Relaxed structures: F-43m BeSe(110) on I41/amd TiO2(101)

2 cells of BeSe(110) on 2 of TiO2(101), with [1-10] along [010]; the film is strained by +3.8% and −0.7% in the plane and −0.1% along its normal. The learned potential PET-MAD placed the film on the substrate, for up to three pairs of terminations. DFT then relaxed up to 6 Å on each side of the interface, with the rest of the substrate held and the rest of the film rigid, and the same atoms of each slab alone.

The interface (20 Be, 48 O, 20 Se and 24 Ti atoms), relaxed in r2SCAN+rVV10:
112
Lattice="3.7853 0 0 0 10.2416 0 0 0 51.2" pbc="T T F"
O 3.781 0.949 6.717
O 1.888 6.07 6.717
O 1.89 3.062 7.35
O 3.783 8.183 7.35
Ti 3.782 2.561 7.571
Ti 1.889 7.681 7.571
O 3.782 4.516 8.121
Ti 1.884 4.893 8.139
O 1.89 9.636 8.121
Ti 3.777 10.013 8.139
O 3.784 1.625 9.08
O 1.891 6.746 9.08
O 1.891 4.502 10.178
O 3.784 9.622 10.178
Ti 0.004 1.137 10.975
Ti 1.897 6.258 10.975
O 1.893 1.54 11.101
O 0 6.661 11.101
O 0 3.019 11.657
O 1.893 8.139 11.657
Ti 1.893 3.386 11.803
Ti 0 8.506 11.803
O 0 0.108 12.536
O 1.893 5.229 12.536
O 1.893 3.053 13.707
O 0 8.174 13.707
Ti 1.893 4.897 14.44
Ti 0 10.018 14.44
O 1.893 0.143 14.586
O 0 5.264 14.586
O 0 1.62 15.174
O 1.893 6.74 15.174
Ti 1.893 1.986 15.32
Ti 0 7.107 15.32
O 1.893 3.83 16.053
O 0 8.951 16.053
O 1.893 1.654 17.224
O 0 6.775 17.224
Ti 1.893 3.498 17.958
Ti 0 8.618 17.958
O 0 3.865 18.104
O 1.893 8.985 18.104
O 0 0.221 18.691
O 1.893 5.341 18.691
Ti 1.893 0.588 18.837
Ti 0 5.708 18.837
O 1.893 2.431 19.57
O 0 7.552 19.57
O 1.893 0.255 20.742
O 0 5.376 20.742
Ti 1.893 2.099 21.475
Ti 0 7.219 21.475
O 3.767 2.466 21.619
O 1.911 7.587 21.619
O 1.872 3.936 22.202
O 0.021 9.057 22.202
Ti 3.764 4.31 22.345
Ti 1.914 9.431 22.345
O 1.823 1.023 23.075
O 0.07 6.143 23.075
O 3.686 3.988 24.253
O 1.991 9.109 24.253
Ti 1.787 0.7 24.979
Ti 0.105 5.821 24.979
O 3.698 1.079 25.093
O 1.979 6.2 25.093
O 1.792 2.545 25.693
O 0.1 7.666 25.693
Ti 3.74 2.953 25.857
Ti 1.938 8.073 25.857
O 0.222 4.697 26.635
O 1.67 9.818 26.635
Be 1.415 0.336 28.004
Be 0.477 5.457 28.004
Se 3.282 1.693 28.144
Se 2.395 6.814 28.145
Be 2.921 2.976 29.912
Se 0.948 4.243 29.87
Be 2.756 8.097 29.913
Se 0.944 9.364 29.87
Be 0.932 0.422 31.687
Se 2.823 1.676 31.705
Be 0.961 5.543 31.687
Se 2.854 6.797 31.706
Be 2.838 2.98 33.507
Se 0.946 4.245 33.506
Be 2.838 8.101 33.507
Se 0.946 9.365 33.506
Be 0.945 0.42 35.328
Se 2.839 1.684 35.327
Be 0.945 5.541 35.328
Se 2.839 6.805 35.327
Be 2.838 2.98 37.149
Se 0.946 4.245 37.148
Be 2.838 8.101 37.149
Se 0.946 9.365 37.148
Be 0.945 0.42 38.969
Se 2.839 1.684 38.968
Be 0.945 5.541 38.969
Se 2.839 6.805 38.968
Be 2.84 2.987 40.766
Se 0.947 4.253 40.784
Be 2.84 8.108 40.766
Se 0.947 9.374 40.784
Be 0.948 0.414 42.649
Se 2.841 1.682 42.596
Be 0.948 5.535 42.649
Se 2.841 6.803 42.596
Be 2.839 3.358 43.982
Be 2.839 8.479 43.982
Se 0.947 4.321 44.511
Se 0.947 9.442 44.511

The strained slab of F-43m BeSe(110) alone (20 Be and 20 Se atoms), relaxed in r2SCAN+rVV10:
40
Lattice="3.7853 0 0 0 10.2416 0 0 0 30.24" pbc="T T F"
Se 2.838 1.687 6.847
Se 2.838 6.808 6.848
Be 0.944 0.722 7.377
Be 0.945 5.843 7.378
Be 2.841 2.902 8.708
Be 2.841 8.024 8.709
Se 0.948 4.17 8.763
Se 0.949 9.291 8.763
Be 0.947 0.354 10.592
Se 2.84 1.62 10.573
Be 0.947 5.474 10.592
Se 2.84 6.741 10.573
Be 2.837 2.908 12.39
Se 0.946 4.172 12.389
Be 2.837 8.028 12.39
Se 0.946 9.293 12.389
Be 0.945 0.347 14.21
Se 2.838 1.611 14.21
Be 0.945 5.468 14.21
Se 2.838 6.732 14.21
Be 2.837 2.908 16.031
Se 0.946 4.172 16.03
Be 2.837 8.028 16.031
Se 0.946 9.293 16.03
Be 0.945 0.347 17.852
Se 2.838 1.611 17.851
Be 0.945 5.468 17.852
Se 2.838 6.732 17.851
Be 2.839 2.915 19.648
Be 2.839 8.035 19.648
Se 0.947 4.18 19.667
Se 0.947 9.301 19.667
Be 0.948 0.341 21.531
Se 2.84 1.609 21.478
Be 0.948 5.462 21.531
Se 2.84 6.73 21.478
Be 2.838 3.285 22.865
Be 2.838 8.406 22.865
Se 0.947 4.248 23.393
Se 0.947 9.369 23.393
